Relaxed crystal structures

NdBiCuO4 (I4mm), relaxed in vdW-DF3-opt2:
{"group": "I4mm", "cell": {"a": 3.937, "c": 12.551}, "sites": [["Nd", "2a", 0, 0, 0], ["Bi", "2a", 0, 0, 0.2985], ["Cu", "2a", 0, 0, 0.6368], ["O", "4b", 0, 0.5, 0.1261], ["O", "4b", 0, 0.5, 0.3894]]}

Cu2P2O7 (C2/m), relaxed in vdW-DF3-opt2:
{"group": "C2/m", "cell": {"a": 6.996, "b": 8.178, "c": 4.58, "beta": 110.17}, "sites": [["Cu", "4h", 0, 0.3107, 0.5], ["P", "4i", 0.199, 0, 0.9084], ["O", "2a", 0, 0, 0], ["O", "4i", 0.38, 0, 0.2238], ["O", "8j", 0.2028, 0.1555, 0.7276]]}

Cu2As2O7 (C2/m), relaxed in vdW-DF3-opt2:
{"group": "C2/m", "cell": {"a": 7.276, "b": 8.3, "c": 4.901, "beta": 111.31}, "sites": [["Cu", "4h", 0, 0.3125, 0.5], ["As", "4i", 0.2069, 0, 0.9044], ["O", "2a", 0, 0, 0], ["O", "4i", 0.4003, 0, 0.2359], ["O", "8j", 0.209, 0.1686, 0.7153]]}

LiCuPO4 (I-4), relaxed in vdW-DF3-opt2:
{"group": "I-4", "cell": {"a": 4.971, "c": 6.541}, "sites": [["P", "2a", 0, 0, 0], ["Cu", "2c", 0, 0.5, 0.25], ["Li", "2d", 0, 0.5, 0.75], ["O", "8g", 0.1828, 0.1838, 0.133]]}

Cu2PO4 (I-42m), relaxed in vdW-DF3-opt2:
{"group": "I-42m", "cell": {"a": 5.217, "c": 6.086}, "sites": [["Cu", "4d", 0, 0.5, 0.25], ["P", "2a", 0, 0, 0], ["O", "8i", 0.1748, 0.1748, 0.1439]]}

Cu2PO4 (I-42m), relaxed in r2SCAN:
{"group": "I-42m", "cell": {"a": 5.187, "c": 6.095}, "sites": [["Cu", "4d", 0, 0.5, 0.25], ["P", "2a", 0, 0, 0], ["O", "8i", 0.174, 0.174, 0.1431]]}

CuPO4 (C2/c), relaxed in vdW-DF3-opt2:
{"group": "C2/c", "cell": {"a": 7.512, "b": 5.653, "c": 7.061, "beta": 98.37}, "sites": [["Cu", "4c", 0.25, 0.25, 0], ["P", "4e", 0, 0.0842, 0.25], ["O", "8f", 0.0241, 0.2382, 0.0726], ["O", "8f", 0.1787, 0.9422, 0.2915]]}

CuSiO3 (Pmma), relaxed in vdW-DF3-opt2:
{"group": "Pmma", "cell": {"a": 8.655, "b": 2.864, "c": 4.691}, "sites": [["Cu", "2c", 0, 0, 0.5], ["Si", "2f", 0.25, 0.5, 0.0938], ["O", "2e", 0.25, 0, 0.9085], ["O", "4j", 0.093, 0.5, 0.2874]]}
